Relaxed crystal structures

CaNb2O6 (Pbcn), relaxed in r2SCAN:
{"group": "Pbcn", "cell": {"a": 15.001, "b": 5.783, "c": 5.218}, "sites": [["Ca", "4c", 0, 0.2224, 0.25], ["Nb", "8d", 0.1651, 0.3137, 0.7008], ["O", "8d", 0.0883, 0.0985, 0.5953], ["O", "8d", 0.0997, 0.4305, 0.9913], ["O", "8d", 0.243, 0.3599, 0.3766]]}

ZrGe2O6 (P-31m), relaxed in r2SCAN:
{"group": "P-31m", "cell": {"a": 4.871, "c": 4.579}, "sites": [["Zr", "1a", 0, 0, 0], ["Ge", "2d", "1/3", "2/3", 0.5], ["O", "6k", 0.3528, 0, 0.2736]]}

ZrGe2O6 (P42/mnm), relaxed in r2SCAN:
{"group": "P4_2/mnm", "cell": {"a": 4.584, "c": 8.984}, "sites": [["Zr", "2a", 0, 0, 0], ["Ge", "4e", 0, 0, 0.3333], ["O", "4f", 0.32, 0.32, 0], ["O", "8j", 0.2967, 0.2967, 0.3211]]}
